Relaxed structures from a DFT study of the bcc Mo(110) / C49 ZrSi2(001) junction

They can include metastable forms and reference structures, such as a clean host or a free molecule. Learned potentials proposed many of the starting structures, and made any amorphous part.

The stack (60 Mo, 42 Si and 21 Zr atoms), relaxed in r2SCAN under constraints:
123
Lattice="9.3589 0 0 2.9055 8.8935 0 0 0 36" pbc="T T F"
Mo 1.56 0 6.5
Mo 4.679 0 6.5
Mo 7.799 0 6.5
Mo 3.066 2.223 6.5
Mo 6.186 2.223 6.5
Mo 9.305 2.223 6.5
Mo 1.453 4.447 6.5
Mo 4.572 4.447 6.5
Mo 7.692 4.447 6.5
Mo 2.959 6.67 6.5
Mo 6.079 6.67 6.5
Mo 9.198 6.67 6.5
Mo 0 0 8.739
Mo 3.12 0 8.739
Mo 6.239 0 8.739
Mo 1.506 2.223 8.739
Mo 4.626 2.223 8.739
Mo 7.746 2.223 8.739
Mo 3.013 4.447 8.739
Mo 6.132 4.447 8.739
Mo 9.252 4.447 8.739
Mo 4.519 6.67 8.739
Mo 7.638 6.67 8.739
Mo 10.758 6.67 8.739
Mo 4.678 0.001 10.978
Mo 7.803 0.002 10.979
Mo 3.065 2.224 10.972
Mo 6.184 2.222 10.984
Mo 9.308 2.223 10.968
Mo 7.687 4.447 10.977
Mo 1.456 4.455 10.971
Mo 4.568 4.451 10.988
Mo 2.96 6.67 10.989
Mo 6.074 6.662 10.976
Mo 9.198 6.681 10.973
Mo 4.467 8.88 10.979
Mo 6.255 0.022 13.222
Mo 9.362 0.016 13.225
Mo 1.504 2.224 13.166
Mo 4.628 2.236 13.219
Mo 7.75 2.223 13.217
Mo 3.014 4.439 13.229
Mo 6.114 4.418 13.247
Mo 9.233 4.447 13.165
Mo 7.635 6.667 13.195
Mo 10.774 6.688 13.213
Mo 6.036 8.887 13.186
Mo 4.509 6.637 13.273
Mo 3.084 2.159 15.343
Mo 10.757 4.437 15.337
Mo 9.194 6.652 15.322
Mo 9.3 2.265 15.382
Mo 7.579 4.449 15.418
Mo 6.056 6.658 15.399
Mo 4.523 8.892 15.407
Mo 7.682 8.892 15.411
Mo 7.853 0.012 15.488
Mo 6.219 2.217 15.513
Mo 2.931 6.723 15.524
Mo 4.504 4.453 15.73
Si 4.475 2.188 17.421
Si 9.305 8.009 17.446
Si 7.958 2.496 17.509
Si 2.463 5.063 17.503
Si 5.996 5.417 17.646
Si 3.619 8.373 17.65
Zr 1.547 2.269 17.763
Zr 8.886 5.19 17.782
Zr 6.468 8.265 17.811
Zr 6.287 1.204 19.388
Zr 11.315 7.104 19.442
Si 9.106 0.97 19.459
Si 3.386 1.386 19.484
Si 7.019 3.961 19.459
Zr 4.197 4.165 19.476
Si 10.655 4.289 19.501
Si 4.791 6.905 19.482
Si 8.348 7.225 19.481
Si 4.596 2.21 21.31
Zr 1.557 2.276 21.332
Si 8.065 2.471 21.298
Si 2.449 5.176 21.323
Zr 8.776 5.242 21.329
Si 5.933 5.447 21.316
Si 9.593 8.131 21.285
Zr 6.6 8.214 21.327
Si 3.74 8.403 21.291
Si 9.136 0.99 23.144
Zr 6.304 1.195 23.133
Si 3.325 1.3 23.146
Si 6.993 3.957 23.142
Zr 4.16 4.162 23.144
Si 10.53 4.257 23.148
Zr 11.351 7.132 23.129
Si 8.366 7.223 23.146
Si 4.834 6.923 23.151
Si 4.541 2.183 24.986
Zr 1.535 2.265 24.986
Si 8.064 2.475 24.986
Si 2.39 5.147 24.986
Zr 8.743 5.23 24.986
Si 5.913 5.44 24.986
Si 9.598 8.112 24.986
Zr 6.592 8.194 24.986
Si 3.762 8.404 24.986
Si 9.135 0.99 26.815
Zr 6.305 1.2 26.815
Si 3.299 1.282 26.815
Si 6.984 3.954 26.815
Zr 4.154 4.165 26.815
Si 10.507 4.247 26.815
Si 4.833 6.919 26.815
Zr 11.362 7.129 26.815
Si 8.356 7.211 26.815
Si 4.541 2.183 28.644
Zr 1.535 2.265 28.644
Si 8.064 2.475 28.644
Si 2.39 5.147 28.644
Zr 8.743 5.23 28.644
Si 5.913 5.44 28.644
Si 9.598 8.112 28.644
Zr 6.592 8.194 28.644
Si 3.762 8.404 28.644

The stack (60 Mo, 44 Si and 22 Zr atoms), relaxed in r2SCAN under constraints:
126
Lattice="9.3589 0 0 2.9055 8.8935 0 0 0 36" pbc="T T F"
Mo 1.56 0 6.5
Mo 4.679 0 6.5
Mo 7.799 0 6.5
Mo 3.066 2.223 6.5
Mo 6.186 2.223 6.5
Mo 9.305 2.223 6.5
Mo 1.453 4.447 6.5
Mo 4.572 4.447 6.5
Mo 7.692 4.447 6.5
Mo 2.959 6.67 6.5
Mo 6.079 6.67 6.5
Mo 9.198 6.67 6.5
Mo 0 0 8.739
Mo 3.12 0 8.739
Mo 6.239 0 8.739
Mo 1.506 2.223 8.739
Mo 4.626 2.223 8.739
Mo 7.746 2.223 8.739
Mo 3.013 4.447 8.739
Mo 6.132 4.447 8.739
Mo 9.252 4.447 8.739
Mo 4.519 6.67 8.739
Mo 7.638 6.67 8.739
Mo 10.758 6.67 8.739
Mo 3.065 2.227 10.963
Mo 6.19 2.225 10.967
Mo 9.307 2.227 10.969
Mo 4.572 4.462 10.978
Mo 7.691 4.452 10.982
Mo 10.81 4.461 10.985
Mo 2.962 6.669 10.988
Mo 6.076 6.666 10.982
Mo 9.201 6.666 10.993
Mo 4.463 8.881 10.985
Mo 7.591 8.88 10.972
Mo 10.709 8.883 10.984
Mo 4.631 2.226 13.134
Mo 1.497 2.234 13.153
Mo 7.742 2.224 13.198
Mo 3.013 4.472 13.235
Mo 6.13 4.466 13.216
Mo 9.254 4.46 13.225
Mo 4.517 6.67 13.248
Mo 7.639 6.659 13.237
Mo 6.017 8.866 13.192
Mo 9.157 8.884 13.192
Mo 12.256 8.886 13.226
Mo 10.759 6.666 13.27
Mo 3.057 2.21 15.234
Mo 4.66 0.004 15.349
Mo 6.128 2.242 15.325
Mo 9.372 2.21 15.366
Mo 7.797 0.001 15.493
Mo 7.695 4.442 15.479
Mo 4.555 4.456 15.504
Mo 6.076 6.635 15.53
Mo 2.976 6.711 15.519
Mo 9.172 6.702 15.476
Mo 4.475 8.879 15.499
Mo 1.478 4.489 15.585
Si 7.754 2.237 17.176
Si 4.407 2.214 17.269
Si 1.671 2.356 17.292
Si 6.105 8.807 17.446
Si 9.182 4.691 17.48
Si 10.86 6.802 17.589
Zr 6.077 0.073 17.733
Si 3.122 4.374 17.68
Si 7.459 6.628 17.705
Zr 9.282 0.459 18.132
Zr 6.207 4.056 18.105
Zr 4.509 6.709 18.15
Si 8.543 2.848 19.638
Zr 9.264 5.704 19.929
Si 6.368 5.879 19.949
Si 4.93 2.347 19.956
Zr 2.073 2.64 19.978
Si 2.763 5.407 19.97
Si 4.394 8.713 20.014
Si 10.071 8.445 20.1
Zr 7.153 8.546 20.066
Zr 6.737 3.746 21.68
Si 9.653 3.651 21.702
Si 3.878 3.947 21.719
Si 11.099 6.936 21.748
Si 2.537 0.716 21.841
Zr 8.912 0.831 21.755
Si 6.054 1.007 21.793
Si 7.563 6.602 21.823
Zr 4.58 6.711 21.82
Si 4.964 2.481 23.622
Zr 2.11 2.691 23.599
Si 8.488 2.788 23.593
Si 2.809 5.418 23.62
Zr 9.337 5.627 23.603
Si 6.323 5.694 23.624
Si 10.034 8.404 23.63
Zr 7.193 8.604 23.628
Si 4.175 8.697 23.632
Si 2.513 0.696 25.453
Zr 8.865 0.779 25.453
Si 6.036 0.989 25.453
Zr 6.714 3.743 25.453
Si 9.72 3.661 25.453
Si 3.885 3.953 25.453
Si 7.569 6.625 25.453
Zr 4.563 6.708 25.453
Si 11.092 6.918 25.453
Si 4.955 2.468 27.282
Zr 2.126 2.678 27.282
Si 8.478 2.76 27.282
Si 2.804 5.432 27.282
Zr 9.333 5.643 27.282
Si 6.327 5.725 27.282
Si 10.012 8.397 27.282
Zr 7.182 8.607 27.282
Si 4.176 8.689 27.282
Si 2.513 0.696 29.11
Zr 8.865 0.779 29.11
Si 6.036 0.989 29.11
Zr 6.714 3.743 29.11
Si 9.72 3.661 29.11
Si 3.885 3.953 29.11
Si 7.569 6.625 29.11
Zr 4.563 6.708 29.11
Si 11.092 6.918 29.11

The stack (60 Mo, 42 Si and 21 Zr atoms), relaxed in r2SCAN under constraints:
123
Lattice="9.3589 0 0 2.9055 8.8935 0 0 0 36" pbc="T T F"
Mo 1.56 0 6.5
Mo 4.679 0 6.5
Mo 7.799 0 6.5
Mo 3.066 2.223 6.5
Mo 6.186 2.223 6.5
Mo 9.305 2.223 6.5
Mo 1.453 4.447 6.5
Mo 4.572 4.447 6.5
Mo 7.692 4.447 6.5
Mo 2.959 6.67 6.5
Mo 6.079 6.67 6.5
Mo 9.198 6.67 6.5
Mo 0 0 8.739
Mo 3.12 0 8.739
Mo 6.239 0 8.739
Mo 1.506 2.223 8.739
Mo 4.626 2.223 8.739
Mo 7.746 2.223 8.739
Mo 3.013 4.447 8.739
Mo 6.132 4.447 8.739
Mo 9.252 4.447 8.739
Mo 4.519 6.67 8.739
Mo 7.638 6.67 8.739
Mo 10.758 6.67 8.739
Mo 1.561 0.001 10.978
Mo 4.681 0.001 10.974
Mo 3.067 2.228 10.974
Mo 6.192 2.22 10.978
Mo 9.303 2.225 10.974
Mo 4.57 4.448 10.979
Mo 7.697 4.449 10.977
Mo 10.81 4.456 10.986
Mo 2.956 6.664 10.975
Mo 6.08 6.669 10.967
Mo 9.198 6.669 10.988
Mo 10.707 8.88 10.985
Mo 3.117 0.013 13.172
Mo 6.229 0.004 13.223
Mo 4.636 2.228 13.207
Mo 7.751 2.219 13.186
Mo 1.512 2.262 13.206
Mo 3.004 4.435 13.239
Mo 6.129 4.439 13.192
Mo 9.259 4.445 13.244
Mo 4.517 6.656 13.208
Mo 7.624 6.677 13.207
Mo 2.903 8.88 13.182
Mo 10.742 6.635 13.27
Mo 9.384 2.163 15.337
Mo 4.533 8.889 15.327
Mo 4.648 0.002 15.429
Mo 3.121 2.216 15.43
Mo 6.25 2.238 15.43
Mo 7.706 4.429 15.385
Mo 4.504 4.462 15.44
Mo 2.901 6.666 15.411
Mo 6.027 6.705 15.351
Mo 7.845 0.023 15.46
Mo 9.121 6.725 15.469
Mo 10.786 4.372 15.983
Si 6.142 0.234 17.409
Si 1.56 2.014 17.412
Si 4.791 2.554 17.433
Si 10.649 7.115 17.404
Si 8.864 5.047 17.544
Si 3.234 5.236 17.647
Zr 8.055 2.237 17.802
Zr 6.036 5.082 17.808
Zr 3.833 8.053 17.833
Zr 3.525 1.104 19.432
Si 5.799 7.222 19.425
Si 0.573 1.232 19.485
Zr 1.387 4.059 19.476
Zr 8.629 7.031 19.492
Si 4.218 3.847 19.567
Si 7.827 4.208 19.565
Si 11.473 6.782 19.642
Si 6.386 0.901 19.679
Si 1.805 2.094 21.319
Si 5.278 2.385 21.335
Si 6.854 8.028 21.331
Zr 3.881 8.103 21.35
Si 10.381 8.303 21.333
Zr 8.177 2.193 21.382
Si 9.043 5.086 21.36
Zr 6.005 5.163 21.362
Si 3.174 5.317 21.371
Si 6.383 0.895 23.206
Zr 3.546 1.096 23.161
Si 0.572 1.187 23.181
Si 4.233 3.859 23.206
Zr 1.398 4.055 23.176
Si 7.768 4.168 23.186
Si 11.451 6.817 23.206
Zr 8.606 7.037 23.168
Si 5.624 7.127 23.192
Si 1.786 2.082 25.025
Zr 8.138 2.165 25.025
Si 5.309 2.375 25.025
Si 8.993 5.047 25.025
Zr 5.987 5.129 25.025
Si 3.158 5.339 25.025
Si 6.842 8.011 25.025
Zr 3.836 8.094 25.025
Si 10.365 8.304 25.025
Si 6.379 0.889 26.854
Zr 3.55 1.099 26.854
Si 0.544 1.182 26.854
Si 4.228 3.854 26.854
Zr 1.399 4.064 26.854
Si 7.751 4.146 26.854
Si 11.436 6.818 26.854
Zr 8.606 7.028 26.854
Si 5.6 7.111 26.854
Si 1.786 2.082 28.683
Zr 8.138 2.165 28.683
Si 5.309 2.375 28.683
Si 8.993 5.047 28.683
Zr 5.987 5.129 28.683
Si 3.158 5.339 28.683
Si 6.842 8.011 28.683
Zr 3.836 8.094 28.683
Si 10.365 8.304 28.683

The stack (60 Mo, 44 Si and 22 Zr atoms), relaxed in r2SCAN under constraints:
126
Lattice="9.3589 0 0 2.9055 8.8935 0 0 0 36" pbc="T T F"
Mo 1.56 0 6.5
Mo 4.679 0 6.5
Mo 7.799 0 6.5
Mo 3.066 2.223 6.5
Mo 6.186 2.223 6.5
Mo 9.305 2.223 6.5
Mo 1.453 4.447 6.5
Mo 4.572 4.447 6.5
Mo 7.692 4.447 6.5
Mo 2.959 6.67 6.5
Mo 6.079 6.67 6.5
Mo 9.198 6.67 6.5
Mo 0 0 8.739
Mo 3.12 0 8.739
Mo 6.239 0 8.739
Mo 1.506 2.223 8.739
Mo 4.626 2.223 8.739
Mo 7.746 2.223 8.739
Mo 3.013 4.447 8.739
Mo 6.132 4.447 8.739
Mo 9.252 4.447 8.739
Mo 4.519 6.67 8.739
Mo 7.638 6.67 8.739
Mo 10.758 6.67 8.739
Mo 4.675 0.004 10.977
Mo 7.804 0.003 10.966
Mo 3.06 2.228 10.975
Mo 6.186 2.232 10.978
Mo 9.309 2.231 10.98
Mo 1.455 4.442 10.981
Mo 4.573 4.442 10.981
Mo 7.691 4.447 10.985
Mo 2.962 6.668 10.97
Mo 6.084 6.662 10.972
Mo 9.195 6.665 10.976
Mo 4.469 8.892 10.978
Mo 0.038 0.026 13.181
Mo 6.231 0.004 13.155
Mo 1.514 2.259 13.229
Mo 4.629 2.252 13.218
Mo 7.76 2.255 13.217
Mo 3.021 4.438 13.243
Mo 9.247 4.451 13.242
Mo 4.531 6.628 13.208
Mo 7.621 6.638 13.223
Mo 10.75 6.641 13.168
Mo 6.02 8.886 13.19
Mo 6.117 4.437 13.257
Mo 10.683 8.853 15.215
Mo 2.941 6.688 15.323
Mo 1.606 0.007 15.421
Mo 4.683 0.003 15.386
Mo 3.155 2.184 15.372
Mo 6.223 2.215 15.429
Mo 6.057 6.667 15.406
Mo 9.106 6.658 15.425
Mo 9.373 2.281 15.506
Mo 1.507 4.478 15.544
Mo 7.61 4.446 15.592
Mo 4.543 4.343 16.302
Si 6.415 0.272 17.248
Si 4.406 6.867 17.295
Si 10.68 6.886 17.313
Si 4.717 2.041 17.508
Si 7.822 2.582 17.547
Zr 9.093 0.196 17.586
Si 2.684 4.928 17.83
Si 6.394 5.21 17.844
Zr 2.043 2.198 18.034
Zr 9.192 4.904 18.117
Zr 7.11 7.887 18.112
Si 4.741 8.512 18.974
Zr 6.793 0.991 19.849
Si 3.905 1.152 19.757
Zr 4.611 3.938 19.756
Si 9.026 7.05 19.783
Si 7.447 3.729 19.881
Si 1.687 4.045 19.892
Zr 2.554 6.885 19.88
Si 5.5 6.537 19.982
Si 9.572 0.911 20.102
Si 5.068 1.995 21.669
Zr 2.105 2.071 21.734
Si 2.93 4.93 21.694
Zr 9.271 5.041 21.71
Si 10.108 7.877 21.679
Zr 7.177 7.988 21.71
Si 8.55 2.332 21.766
Si 6.462 5.195 21.763
Si 4.318 8.211 21.753
Zr 6.829 0.98 23.517
Si 3.856 1.08 23.545
Zr 4.68 3.945 23.534
Zr 2.532 6.913 23.526
Si 0.308 0.786 23.579
Si 7.511 3.744 23.596
Si 1.69 4.045 23.55
Si 5.387 6.698 23.575
Si 8.899 7.007 23.558
Si 5.073 1.971 25.389
Zr 2.067 2.053 25.389
Si 8.596 2.264 25.389
Si 2.922 4.936 25.389
Zr 9.275 5.018 25.389
Si 6.445 5.228 25.389
Si 10.13 7.9 25.389
Zr 7.124 7.982 25.389
Si 4.294 8.193 25.389
Si 0.308 0.778 27.218
Zr 6.837 0.988 27.218
Si 3.831 1.07 27.218
Si 7.516 3.742 27.218
Si 1.68 4.035 27.218
Zr 4.686 3.953 27.218
Si 5.365 6.707 27.218
Zr 2.535 6.917 27.218
Si 8.888 6.999 27.218
Si 5.073 1.971 29.047
Zr 2.067 2.053 29.047
Si 8.596 2.264 29.047
Si 2.922 4.936 29.047
Zr 9.275 5.018 29.047
Si 6.445 5.228 29.047
Si 10.13 7.9 29.047
Zr 7.124 7.982 29.047
Si 4.294 8.193 29.047

The stack (59 Mo, 42 Si and 21 Zr atoms), relaxed in r2SCAN under constraints:
122
Lattice="9.3589 0 0 2.9055 8.8935 0 0 0 36" pbc="T T F"
Mo 1.56 0 6.5
Mo 4.679 0 6.5
Mo 7.799 0 6.5
Mo 3.066 2.223 6.5
Mo 6.186 2.223 6.5
Mo 9.305 2.223 6.5
Mo 1.453 4.447 6.5
Mo 4.572 4.447 6.5
Mo 7.692 4.447 6.5
Mo 2.959 6.67 6.5
Mo 6.079 6.67 6.5
Mo 9.198 6.67 6.5
Mo 0 0 8.739
Mo 3.12 0 8.739
Mo 6.239 0 8.739
Mo 1.506 2.223 8.739
Mo 4.626 2.223 8.739
Mo 7.746 2.223 8.739
Mo 3.013 4.447 8.739
Mo 6.132 4.447 8.739
Mo 9.252 4.447 8.739
Mo 4.519 6.67 8.739
Mo 7.638 6.67 8.739
Mo 10.758 6.67 8.739
Mo 1.562 0.01 10.966
Mo 3.067 2.222 10.986
Mo 6.19 2.208 10.982
Mo 9.303 2.225 10.974
Mo 1.454 4.447 10.977
Mo 4.577 4.448 10.97
Mo 7.693 4.454 10.965
Mo 2.959 6.672 10.974
Mo 6.083 6.68 10.968
Mo 9.198 6.667 10.997
Mo 7.586 8.891 10.991
Mo 10.701 8.879 10.968
Mo 3.12 0.006 13.217
Mo 9.334 0.015 13.183
Mo 1.522 2.248 13.226
Mo 4.632 2.232 13.211
Mo 7.771 2.221 13.175
Mo 6.151 4.45 13.154
Mo 9.27 4.427 13.235
Mo 3.02 4.451 13.204
Mo 10.753 6.63 13.244
Mo 4.505 6.685 13.17
Mo 7.646 6.672 13.239
Mo 9.123 8.86 13.27
Mo 1.455 0.08 15.291
Mo 7.802 4.362 15.32
Mo 4.627 4.492 15.348
Mo 6.072 6.656 15.309
Mo 7.746 0.006 15.355
Mo 6.275 2.235 15.364
Mo 3.084 2.266 15.414
Mo 2.874 6.65 15.402
Mo 1.516 4.371 15.521
Mo 4.628 0.095 15.578
Mo 9.173 6.679 15.723
Si 9.232 4.43 17.414
Si 2.094 1.171 17.467
Zr 8.592 1.586 17.546
Si 3.349 4.664 17.462
Si 7.26 7.22 17.458
Si 10.825 7.592 17.577
Si 5.697 1.576 17.661
Zr 6.346 4.41 17.701
Zr 4.376 7.343 17.709
Zr 1.774 3.347 19.326
Si 6.84 0.213 19.384
Zr 3.947 0.344 19.421
Si 0.938 0.493 19.407
Si 4.603 3.095 19.408
Si 8.213 3.489 19.397
Si 2.507 6.109 19.408
Zr 9.049 6.348 19.423
Si 6.14 6.436 19.451
Si 2.192 1.381 21.222
Si 5.719 1.665 21.236
Si 9.43 4.349 21.233
Si 3.563 4.618 21.231
Zr 8.575 1.48 21.264
Zr 6.419 4.421 21.261
Si 7.305 7.317 21.276
Zr 4.277 7.397 21.262
Si 10.803 7.606 21.264
Si 6.802 0.183 23.084
Zr 3.959 0.39 23.073
Si 0.969 0.481 23.083
Si 4.644 3.142 23.082
Zr 1.809 3.349 23.065
Si 8.189 3.449 23.084
Si 2.501 6.107 23.077
Zr 9.029 6.312 23.082
Si 6.033 6.405 23.088
Si 2.204 1.371 24.92
Zr 8.557 1.453 24.92
Si 5.727 1.664 24.92
Si 9.412 4.335 24.92
Zr 6.406 4.418 24.92
Si 3.576 4.628 24.92
Si 7.261 7.3 24.92
Zr 4.254 7.382 24.92
Si 10.784 7.593 24.92
Si 6.798 0.178 26.748
Zr 3.968 0.388 26.748
Si 0.962 0.47 26.748
Si 4.647 3.142 26.748
Zr 1.817 3.353 26.748
Si 8.17 3.435 26.748
Si 2.496 6.107 26.748
Zr 9.025 6.317 26.748
Si 6.019 6.399 26.748
Si 2.204 1.371 28.577
Zr 8.557 1.453 28.577
Si 5.727 1.664 28.577
Si 9.412 4.335 28.577
Zr 6.406 4.418 28.577
Si 3.576 4.628 28.577
Si 7.261 7.3 28.577
Zr 4.254 7.382 28.577
Si 10.784 7.593 28.577

One of the parted halves (60 Mo atoms), relaxed in r2SCAN with the first 24 atoms held:
60
Lattice="9.3589 0 0 2.9055 8.8935 0 0 0 36" pbc="T T F"
Mo 1.56 0 6.5
Mo 4.679 0 6.5
Mo 7.799 0 6.5
Mo 3.066 2.223 6.5
Mo 6.186 2.223 6.5
Mo 9.305 2.223 6.5
Mo 1.453 4.447 6.5
Mo 4.572 4.447 6.5
Mo 7.692 4.447 6.5
Mo 2.959 6.67 6.5
Mo 6.079 6.67 6.5
Mo 9.198 6.67 6.5
Mo 0 0 8.739
Mo 3.12 0 8.739
Mo 6.239 0 8.739
Mo 1.506 2.223 8.739
Mo 4.626 2.223 8.739
Mo 7.746 2.223 8.739
Mo 3.013 4.447 8.739
Mo 6.132 4.447 8.739
Mo 9.252 4.447 8.739
Mo 4.519 6.67 8.739
Mo 7.638 6.67 8.739
Mo 10.758 6.67 8.739
Mo 1.56 0 10.977
Mo 4.68 0 10.977
Mo 7.799 0 10.977
Mo 3.065 2.223 10.977
Mo 6.185 2.224 10.977
Mo 9.304 2.223 10.977
Mo 1.453 4.447 10.977
Mo 4.573 4.447 10.977
Mo 7.692 4.447 10.977
Mo 2.958 6.67 10.977
Mo 6.078 6.67 10.977
Mo 9.197 6.67 10.977
Mo 0 0 13.225
Mo 3.12 0 13.225
Mo 6.239 0 13.225
Mo 1.505 2.224 13.225
Mo 4.625 2.223 13.225
Mo 7.745 2.223 13.225
Mo 3.013 4.447 13.225
Mo 6.132 4.447 13.225
Mo 9.252 4.447 13.225
Mo 4.518 6.67 13.225
Mo 7.637 6.67 13.225
Mo 10.757 6.67 13.225
Mo 1.56 0 15.357
Mo 4.679 0 15.358
Mo 7.8 0 15.357
Mo 3.064 2.224 15.358
Mo 6.184 2.222 15.358
Mo 9.304 2.223 15.358
Mo 1.453 4.447 15.358
Mo 4.573 4.447 15.358
Mo 7.691 4.447 15.357
Mo 2.957 6.669 15.358
Mo 6.076 6.669 15.358
Mo 9.196 6.67 15.358

One of the parted halves (42 Si and 21 Zr atoms), relaxed in r2SCAN with the first 27 atoms held:
63
Lattice="9.3589 0 0 2.9055 8.8935 0 0 0 36" pbc="T T F"
Si 4.541 2.183 24.986
Zr 1.535 2.265 24.986
Si 8.064 2.475 24.986
Si 2.39 5.147 24.986
Zr 8.743 5.23 24.986
Si 5.913 5.44 24.986
Si 9.598 8.112 24.986
Zr 6.592 8.194 24.986
Si 3.762 8.404 24.986
Si 9.135 0.99 26.815
Zr 6.305 1.2 26.815
Si 3.299 1.282 26.815
Si 6.984 3.954 26.815
Zr 4.154 4.165 26.815
Si 10.507 4.247 26.815
Si 4.833 6.919 26.815
Zr 11.362 7.129 26.815
Si 8.356 7.211 26.815
Si 4.541 2.183 28.644
Zr 1.535 2.265 28.644
Si 8.064 2.475 28.644
Si 2.39 5.147 28.644
Zr 8.743 5.23 28.644
Si 5.913 5.44 28.644
Si 9.598 8.112 28.644
Zr 6.592 8.194 28.644
Si 3.762 8.404 28.644
Si 4.312 2.016 17.508
Si 2.161 4.981 17.51
Si 9.369 7.945 17.509
Zr 1.555 2.279 17.74
Zr 8.762 5.242 17.739
Zr 6.612 8.207 17.739
Si 8.112 2.512 17.766
Si 5.962 5.476 17.766
Si 3.812 8.441 17.766
Si 9.129 0.985 19.419
Zr 6.26 1.167 19.39
Si 6.978 3.95 19.419
Zr 4.11 4.131 19.39
Si 4.827 6.915 19.419
Zr 11.318 7.097 19.39
Si 3.296 1.28 19.491
Si 10.503 4.245 19.491
Si 8.353 7.209 19.491
Si 4.545 2.187 21.282
Zr 1.541 2.268 21.329
Si 8.054 2.469 21.312
Si 2.393 5.15 21.282
Zr 8.748 5.233 21.328
Si 5.902 5.433 21.312
Si 9.6 8.115 21.282
Zr 6.597 8.198 21.328
Si 3.752 8.398 21.312
Si 9.133 0.988 23.141
Zr 6.295 1.193 23.128
Si 3.318 1.294 23.146
Si 6.982 3.953 23.141
Zr 4.144 4.158 23.128
Si 10.524 4.258 23.146
Si 4.831 6.917 23.141
Zr 11.351 7.122 23.128
Si 8.374 7.223 23.146
